Relaxed structures from a DFT study of CF3COOH adsorbed on dried amorphous SiO2, with strained, exposed Si and 1.4 free OH per nm²

They can include metastable forms and reference structures, such as a clean host or a free molecule. Learned potentials proposed many of the starting structures, and made any amorphous part.

A slab (2 C, 3 F, 9 H, 60 O and 29 Si atoms), relaxed in r2SCAN+rVV10 with the first 34 atoms held:
103
Lattice="12.0481 0 0 -0.1842 12.0409 0 0 0 31" pbc="T T F"
H 6.495 8.504 5
H 1.397 2.37 5.221
H 5.891 4.253 5.189
H 11.44 11.547 5.236
O 0.269 11.591 5.618
O 0.771 2.226 5.933
O 8.161 3.645 6.092
H 10.633 4.226 6.212
Si 6.606 3.958 6.436
Si 6.571 8.685 6.449
Si 0.771 0.764 6.654
O 7.192 10.182 6.744
H 2.94 4.14 6.884
Si 9.444 3.98 7.027
O 5.941 2.668 7.147
O 7.549 7.546 7.092
O 5.076 8.57 7.086
O 2.237 0.405 7.21
O 6.488 5.182 7.481
O 9.145 0.083 7.704
O 11.695 0.874 7.784
O 9.067 5.368 7.81
O 3.884 10.753 7.875
O 9.703 2.679 7.951
Si 7.654 6.183 7.968
Si 7.948 10.878 8
Si 3.326 0.06 8.346
Si 10.2 1.178 8.301
Si 4.285 9.267 8.312
O 8.806 9.659 8.647
O 2.967 8.441 8.835
O 6.863 11.426 9.101
O 5.329 9.28 9.562
O 2.308 11.819 9.685
Si 2.996 4.277 8.363
O 3.062 5.872 8.537
Si 5.356 2.495 8.628
O 4.484 1.141 8.657
O 4.361 3.694 9.016
O 1.773 3.604 9.215
O 6.679 2.605 9.538
O 7.382 6.414 9.546
Si 2.873 7.038 9.607
O 10.407 1.052 9.874
O 1.423 6.791 10.305
Si 9.169 9.524 10.251
O 10.636 10.078 10.612
O 9.18 3.21 10.7
O 4.113 7.117 10.662
Si 7.115 11.616 10.691
Si 7.699 2.545 10.766
Si 1.368 3.272 10.762
O 9.032 7.998 10.767
O 11.812 3.108 10.855
O 8.06 0.974 10.972
Si 10.467 2.221 10.989
Si 7.744 7.036 10.991
Si 5.054 8.424 10.954
O 8.071 10.385 11.084
Si 2.043 0.254 11.177
O 2.09 1.895 11.259
O 6.472 7.906 11.518
O 0.349 11.826 11.508
O 1.779 4.581 11.686
O 5.861 11.773 11.707
Si 1.222 6.121 11.767
O 6.937 3.143 12.037
O 4.297 9.353 12.026
Si 11.337 10.676 11.96
O 8.077 5.932 12.124
O 2.856 11.617 12.271
O 10.405 1.444 12.372
O 11.751 6.049 12.363
O 0.22 9.451 12.531
O 1.953 7.224 12.74
Si 3.629 10.413 13.047
O 10.193 11.162 13.011
Si 6.314 0.021 13.33
Si 9.433 0.52 13.374
Si 1.208 8.532 13.414
O 7.742 11.702 13.547
Si 7.315 2.754 13.569
Si 8.192 5.718 13.737
O 6.144 1.585 13.863
O 8.664 1.968 13.864
Si 11.366 6.315 13.929
O 2.464 9.523 13.875
O 4.873 11.119 13.909
O 9.782 6.044 14.111
O 7.601 4.257 14.205
O 0.096 7.708 14.388
H 7.422 7.703 14.423
O 11.11 2.792 14.601
O 7.28 6.765 14.567
O -0.01 5.132 14.905
O 10.423 0.7 14.957
H 11.586 3.624 14.95
C 11.027 1.731 15.294
H 0.837 5.361 15.298
F 0.513 0.639 16.716
C 11.727 1.67 16.67
F 0.373 2.797 16.886
F 10.817 1.541 17.633

A slab (2 C, 3 F, 9 H, 60 O and 29 Si atoms), relaxed in r2SCAN+rVV10 with the first 34 atoms held:
103
Lattice="12.0481 0 0 -0.1842 12.0409 0 0 0 31" pbc="T T F"
H 6.495 8.504 5
H 1.397 2.37 5.221
H 5.891 4.253 5.189
H 11.44 11.547 5.236
O 0.269 11.591 5.618
O 0.771 2.226 5.933
O 8.161 3.645 6.092
H 10.633 4.226 6.212
Si 6.606 3.958 6.436
Si 6.571 8.685 6.449
Si 0.771 0.764 6.654
O 7.192 10.182 6.744
H 2.94 4.14 6.884
Si 9.444 3.98 7.027
O 5.941 2.668 7.147
O 7.549 7.546 7.092
O 5.076 8.57 7.086
O 2.237 0.405 7.21
O 6.488 5.182 7.481
O 9.145 0.083 7.704
O 11.695 0.874 7.784
O 9.067 5.368 7.81
O 3.884 10.753 7.875
O 9.703 2.679 7.951
Si 7.654 6.183 7.968
Si 7.948 10.878 8
Si 3.326 0.06 8.346
Si 10.2 1.178 8.301
Si 4.285 9.267 8.312
O 8.806 9.659 8.647
O 2.967 8.441 8.835
O 6.863 11.426 9.101
O 5.329 9.28 9.562
O 2.308 11.819 9.685
Si 2.985 4.291 8.353
O 3.076 5.883 8.519
Si 5.343 2.502 8.633
O 4.483 1.141 8.65
O 4.338 3.695 9.008
O 1.749 3.638 9.201
O 6.599 2.631 9.639
O 7.399 6.399 9.555
Si 2.865 7.04 9.597
O 10.461 1.075 9.87
O 1.395 6.803 10.248
Si 9.105 9.523 10.277
O 9.167 3.242 10.543
O 4.087 7.12 10.67
O 10.522 10.167 10.719
Si 7.067 11.619 10.684
Si 7.732 2.514 10.759
Si 1.368 3.319 10.756
O 9.014 7.993 10.787
O 8.117 0.934 10.873
Si 10.455 2.297 10.921
O 11.809 3.16 10.872
Si 7.74 7.001 11.022
Si 5.049 8.416 10.956
O 7.95 10.333 11.084
Si 2.028 0.291 11.163
O 2.092 1.934 11.232
O 6.448 7.856 11.52
O 0.309 11.916 11.492
O 5.786 11.92 11.64
O 1.769 4.636 11.665
Si 1.185 6.172 11.725
O 4.305 9.385 12.004
Si 11.328 10.765 12.002
O 7.2 2.977 12.183
O 8.076 5.886 12.15
O 10.223 1.602 12.341
O 11.718 6.118 12.309
O 2.818 11.633 12.257
O 0.217 9.558 12.549
O 1.921 7.296 12.67
Si 3.608 10.428 13.023
O 10.246 11.335 13.129
Si 9.318 0.527 13.216
F 4.589 4.716 13.245
Si 6.252 0.073 13.276
O 7.686 11.716 13.314
Si 1.192 8.583 13.405
Si 7.507 2.654 13.747
Si 8.259 5.696 13.776
Si 11.403 6.355 13.906
O 2.461 9.55 13.858
O 4.846 11.169 13.862
O 6.235 1.574 13.977
O 9.836 6.035 14.123
O 8.802 1.756 14.227
O 7.802 4.175 14.277
O 0.064 7.784 14.34
F 2.881 4.017 14.389
C 4.013 4.732 14.445
H 6.464 6.804 14.617
O 7.435 6.788 14.603
O 0.228 5.288 14.813
O 4.67 6.986 14.846
H 11.949 4.387 14.874
C 3.771 6.19 14.916
F 4.838 4.133 15.316
H 1.895 5.794 15.267
O 2.598 6.467 15.435

A slab (2 C, 3 F, 9 H, 60 O and 29 Si atoms), relaxed in r2SCAN+rVV10 with the first 34 atoms held:
103
Lattice="12.0481 0 0 -0.1842 12.0409 0 0 0 31" pbc="T T F"
H 6.495 8.504 5
H 1.397 2.37 5.221
H 5.891 4.253 5.189
H 11.44 11.547 5.236
O 0.269 11.591 5.618
O 0.771 2.226 5.933
O 8.161 3.645 6.092
H 10.633 4.226 6.212
Si 6.606 3.958 6.436
Si 6.571 8.685 6.449
Si 0.771 0.764 6.654
O 7.192 10.182 6.744
H 2.94 4.14 6.884
Si 9.444 3.98 7.027
O 5.941 2.668 7.147
O 7.549 7.546 7.092
O 5.076 8.57 7.086
O 2.237 0.405 7.21
O 6.488 5.182 7.481
O 9.145 0.083 7.704
O 11.695 0.874 7.784
O 9.067 5.368 7.81
O 3.884 10.753 7.875
O 9.703 2.679 7.951
Si 7.654 6.183 7.968
Si 7.948 10.878 8
Si 3.326 0.06 8.346
Si 10.2 1.178 8.301
Si 4.285 9.267 8.312
O 8.806 9.659 8.647
O 2.967 8.441 8.835
O 6.863 11.426 9.101
O 5.329 9.28 9.562
O 2.308 11.819 9.685
Si 3.074 4.285 8.362
O 3.155 5.878 8.521
O 4.479 1.134 8.639
Si 5.382 2.452 8.632
O 4.44 3.69 9.032
O 1.85 3.617 9.206
O 7.365 6.399 9.546
O 6.704 2.349 9.573
Si 2.869 7.03 9.593
O 10.377 1.063 9.878
O 1.398 6.749 10.214
Si 9.112 9.487 10.257
O 9.141 3.203 10.6
O 10.551 10.102 10.61
O 11.816 3.189 10.724
Si 1.39 3.326 10.743
O 4.081 7.12 10.675
Si 7.036 11.56 10.707
Si 7.716 2.479 10.797
O 8.994 7.965 10.775
Si 10.493 2.311 10.904
Si 7.699 7.005 11.01
Si 5.019 8.427 10.963
Si 1.978 0.278 11.145
O 7.957 10.305 11.076
O 8.164 0.869 11.201
O 2.044 1.92 11.249
O 0.248 11.904 11.383
O 6.432 7.889 11.519
O 5.727 11.894 11.595
O 1.753 4.627 11.671
Si 1.149 6.162 11.716
Si 11.263 10.769 11.92
O 4.25 9.388 11.997
O 6.969 3.075 12.056
O 8.009 5.884 12.13
O 2.743 11.614 12.245
O 11.671 6.085 12.267
O 10.377 1.64 12.35
O 1.839 7.337 12.622
O 0.122 9.599 12.569
O 10.019 11.331 12.849
Si 9.104 0.536 12.91
Si 3.507 10.407 13.022
Si 6.142 0.047 13.266
H 11.445 2.078 13.441
Si 1.087 8.583 13.393
O 7.537 11.646 13.381
Si 7.301 2.706 13.617
Si 8.191 5.683 13.75
O 4.743 11.152 13.85
O 6.076 1.595 13.866
O 8.633 1.821 13.872
Si 11.364 6.292 13.884
O 2.379 9.526 13.852
O 0.159 2.456 13.988
O 9.76 6.04 14.071
F 2.899 2.811 14.175
O 7.637 4.19 14.211
O 0.764 0.303 14.299
O -0.03 7.76 14.304
C 0.953 1.482 14.408
H 0.056 4.291 14.617
O 7.245 6.685 14.592
H 7.517 7.599 14.691
O 0.152 5.239 14.771
C 2.225 2.068 15.063
F 3.018 1.095 15.492
F 1.897 2.85 16.1

A slab (2 C, 3 F, 9 H, 60 O and 29 Si atoms), relaxed in r2SCAN+rVV10 with the first 34 atoms held:
103
Lattice="12.0481 0 0 -0.1842 12.0409 0 0 0 31" pbc="T T F"
H 6.495 8.504 5
H 1.397 2.37 5.221
H 5.891 4.253 5.189
H 11.44 11.547 5.236
O 0.269 11.591 5.618
O 0.771 2.226 5.933
O 8.161 3.645 6.092
H 10.633 4.226 6.212
Si 6.606 3.958 6.436
Si 6.571 8.685 6.449
Si 0.771 0.764 6.654
O 7.192 10.182 6.744
H 2.94 4.14 6.884
Si 9.444 3.98 7.027
O 5.941 2.668 7.147
O 7.549 7.546 7.092
O 5.076 8.57 7.086
O 2.237 0.405 7.21
O 6.488 5.182 7.481
O 9.145 0.083 7.704
O 11.695 0.874 7.784
O 9.067 5.368 7.81
O 3.884 10.753 7.875
O 9.703 2.679 7.951
Si 7.654 6.183 7.968
Si 7.948 10.878 8
Si 3.326 0.06 8.346
Si 10.2 1.178 8.301
Si 4.285 9.267 8.312
O 8.806 9.659 8.647
O 2.967 8.441 8.835
O 6.863 11.426 9.101
O 5.329 9.28 9.562
O 2.308 11.819 9.685
Si 2.945 4.275 8.373
Si 5.34 2.513 8.628
O 3.026 5.867 8.561
O 4.495 1.138 8.66
O 4.311 3.683 9.012
O 1.715 3.598 9.229
O 7.398 6.433 9.544
O 6.65 2.704 9.557
Si 2.869 7.046 9.63
O 10.399 1.029 9.886
Si 9.226 9.537 10.225
O 1.439 6.809 10.356
O 10.742 10.024 10.477
O 9.209 3.211 10.723
O 4.129 7.128 10.663
Si 7.154 11.641 10.673
Si 7.699 2.601 10.759
Si 1.359 3.258 10.796
O 9.051 8.031 10.769
O 8.029 1.031 10.913
Si 10.437 2.16 11.039
O 11.816 2.995 10.987
Si 7.757 7.075 10.983
Si 5.061 8.438 10.959
O 8.194 10.476 11.068
Si 2.082 0.267 11.181
O 2.141 1.901 11.257
O 6.497 7.957 11.501
O 0.371 11.848 11.487
O 1.767 4.571 11.692
O 5.916 11.766 11.71
Si 1.236 6.119 11.817
Si 11.484 10.562 11.821
O 4.327 9.38 12.032
O 6.997 3.206 12.061
O 8.078 5.976 12.116
O 0.429 9.393 12.334
O 2.89 11.634 12.275
O 10.221 1.389 12.45
O 11.76 6.092 12.379
O 2.022 7.179 12.794
O 10.298 10.943 12.877
Si 3.662 10.431 13.062
Si 6.347 0.065 13.314
Si 9.582 0.192 13.369
Si 1.283 8.515 13.403
O 7.807 11.774 13.523
Si 7.267 2.914 13.625
Si 8.191 5.872 13.74
O 6.21 1.629 13.84
O 2.511 9.539 13.885
O 4.921 11.166 13.905
Si 11.397 6.369 13.966
O 9.774 6.157 14.106
O 8.607 2.181 14.178
O 7.503 4.438 14.205
O 0.077 7.828 14.326
H 9.401 2.7 14.395
O 7.294 6.967 14.519
H 7.652 7.85 14.626
O 10.293 0.344 14.908
O 0.085 5.318 14.946
O 11.045 2.47 15.111
H 11.793 4.423 15.053
C 11.068 1.287 15.371
F 0.718 11.948 15.637
C 0.074 0.701 16.338
F 0.788 1.663 16.905
F 11.359 12.01 17.291

A slab (2 C, 3 F, 9 H, 60 O and 29 Si atoms), relaxed in r2SCAN+rVV10 with the first 34 atoms held:
103
Lattice="12.0481 0 0 -0.1842 12.0409 0 0 0 31" pbc="T T F"
H 6.495 8.504 5
H 1.397 2.37 5.221
H 5.891 4.253 5.189
H 11.44 11.547 5.236
O 0.269 11.591 5.618
O 0.771 2.226 5.933
O 8.161 3.645 6.092
H 10.633 4.226 6.212
Si 6.606 3.958 6.436
Si 6.571 8.685 6.449
Si 0.771 0.764 6.654
O 7.192 10.182 6.744
H 2.94 4.14 6.884
Si 9.444 3.98 7.027
O 5.941 2.668 7.147
O 7.549 7.546 7.092
O 5.076 8.57 7.086
O 2.237 0.405 7.21
O 6.488 5.182 7.481
O 9.145 0.083 7.704
O 11.695 0.874 7.784
O 9.067 5.368 7.81
O 3.884 10.753 7.875
O 9.703 2.679 7.951
Si 7.654 6.183 7.968
Si 7.948 10.878 8
Si 3.326 0.06 8.346
Si 10.2 1.178 8.301
Si 4.285 9.267 8.312
O 8.806 9.659 8.647
O 2.967 8.441 8.835
O 6.863 11.426 9.101
O 5.329 9.28 9.562
O 2.308 11.819 9.685
Si 3.13 4.316 8.322
O 3.183 5.91 8.47
Si 5.379 2.479 8.629
O 4.463 1.158 8.659
O 4.482 3.747 9.014
O 1.938 3.602 9.128
O 6.698 2.489 9.543
O 7.35 6.398 9.545
Si 2.877 7.023 9.568
O 10.432 1.159 9.905
O 1.397 6.734 10.164
O 11.81 3.379 10.304
Si 9.094 9.458 10.254
Si 1.352 3.344 10.61
O 9.122 3.251 10.648
O 10.546 10.054 10.598
Si 7.734 2.427 10.747
O 4.079 7.107 10.663
Si 7.096 11.575 10.696
Si 10.571 2.5 10.831
O 8.975 7.94 10.791
O 8.143 0.871 10.961
Si 7.683 6.969 11.019
Si 5.014 8.415 10.954
Si 1.94 0.282 11.13
O 7.981 10.293 11.1
O 1.915 1.919 11.182
O 0.24 11.836 11.411
O 6.416 7.86 11.54
O 1.726 4.596 11.607
Si 1.135 6.127 11.65
O 5.839 11.764 11.717
Si 11.262 10.698 11.895
O 4.216 9.369 11.983
O 6.976 2.886 12.078
O 7.993 5.823 12.123
O 11.654 6.076 12.197
O 2.706 11.614 12.245
O 10.971 2.284 12.375
O 1.835 7.283 12.58
O 0.071 9.512 12.579
O 10.078 11.311 12.874
H 10.308 2.004 13.022
Si 3.445 10.374 12.998
Si 1.069 8.499 13.369
Si 5.955 11.884 13.364
Si 7.487 2.446 13.546
O 8.822 1.46 13.67
Si 8.254 5.477 13.708
O 7.417 11.196 13.727
Si 11.373 6.205 13.821
O 2.325 9.485 13.829
Si 8.89 11.878 13.811
O 4.642 11.084 13.901
O 6.288 1.378 13.973
O 9.778 5.97 14.033
O 7.978 3.89 14.131
O -0.008 7.649 14.3
H -0.052 4.163 14.504
O 0.162 5.09 14.641
O 7.204 6.263 14.65
H 7.14 7.217 14.579
O 11.371 0.888 15.286
O 9.388 11.57 15.378
C 10.7 0.066 15.842
F 11.193 10.206 17.051
C 10.877 11.5 17.213
F 0.051 0.088 17.746
F 9.844 11.578 18.058

A slab (2 C, 3 F, 9 H, 60 O and 29 Si atoms), relaxed in r2SCAN+rVV10 with the first 34 atoms held:
103
Lattice="12.0481 0 0 -0.1842 12.0409 0 0 0 31" pbc="T T F"
H 6.495 8.504 5
H 1.397 2.37 5.221
H 5.891 4.253 5.189
H 11.44 11.547 5.236
O 0.269 11.591 5.618
O 0.771 2.226 5.933
O 8.161 3.645 6.092
H 10.633 4.226 6.212
Si 6.606 3.958 6.436
Si 6.571 8.685 6.449
Si 0.771 0.764 6.654
O 7.192 10.182 6.744
H 2.94 4.14 6.884
Si 9.444 3.98 7.027
O 5.941 2.668 7.147
O 7.549 7.546 7.092
O 5.076 8.57 7.086
O 2.237 0.405 7.21
O 6.488 5.182 7.481
O 9.145 0.083 7.704
O 11.695 0.874 7.784
O 9.067 5.368 7.81
O 3.884 10.753 7.875
O 9.703 2.679 7.951
Si 7.654 6.183 7.968
Si 7.948 10.878 8
Si 3.326 0.06 8.346
Si 10.2 1.178 8.301
Si 4.285 9.267 8.312
O 8.806 9.659 8.647
O 2.967 8.441 8.835
O 6.863 11.426 9.101
O 5.329 9.28 9.562
O 2.308 11.819 9.685
Si 2.933 4.262 8.379
Si 5.339 2.512 8.623
O 3.025 5.856 8.566
O 4.499 1.133 8.662
O 4.3 3.67 9.019
O 1.698 3.577 9.231
O 6.679 2.72 9.504
O 7.402 6.453 9.54
Si 2.879 7.041 9.631
O 10.35 0.997 9.883
Si 9.239 9.565 10.228
O 1.471 6.775 10.383
O 10.78 9.994 10.438
O 4.139 7.132 10.664
Si 7.146 11.656 10.685
Si 7.672 2.646 10.752
Si 1.334 3.206 10.793
O 9.211 3.184 10.788
O 9.047 8.062 10.781
O 7.948 1.073 10.968
O 11.802 2.902 11.011
Si 7.76 7.098 10.976
Si 5.066 8.445 10.958
Si 10.408 2.084 11.074
O 8.243 10.539 11.079
Si 2.079 0.246 11.176
O 2.14 1.872 11.259
O 6.496 7.967 11.505
O 0.387 11.775 11.459
O 1.749 4.503 11.7
Si 11.686 10.363 11.732
O 5.875 11.75 11.7
Si 1.252 6.051 11.822
O 6.899 3.332 11.973
O 0.766 9.218 11.99
O 8.069 5.985 12.093
O 4.34 9.373 12.05
O 11.757 6.069 12.335
O 2.878 11.62 12.273
O 10.19 1.2 12.432
O 2.072 7.03 12.861
O 10.724 10.493 13.036
Si 3.649 10.429 13.058
Si 6.218 0.161 13.292
Si 1.373 8.448 13.294
Si 7.144 3.03 13.54
Si 9.141 0.905 13.635
O 7.656 11.939 13.597
Si 8.168 5.916 13.717
H 10.785 9.802 13.704
O 6.055 1.757 13.752
Si 11.364 6.419 13.895
O 2.524 9.495 13.875
O 4.847 11.226 13.914
O 8.553 2.371 13.968
O 9.755 6.176 14.064
O 0.019 7.935 14.141
O 7.348 4.534 14.176
O 7.437 7.143 14.475
H 6.484 7.105 14.567
O 10.054 0.391 14.931
O 0.088 5.46 14.94
O 11.454 2.169 15.041
H 11.841 4.549 15.044
C 11.127 1.056 15.343
F 0.228 11.165 15.625
C 11.961 0.174 16.301
F 0.924 0.862 16.814
F 11.022 11.747 17.299

The free adsorbate (2 C, 3 F, 1 H and 2 O atoms), relaxed in r2SCAN+rVV10:
8
pbc="F F F"
O -0.436 1.159 -1.135
C -0.523 -0.093 -0.679
O -1.188 -0.944 -1.179
C 0.304 -0.388 0.6
F -0.513 -0.625 1.627
F 1.086 -1.445 0.42
F 1.092 0.664 0.936
H 0.178 1.671 -0.59
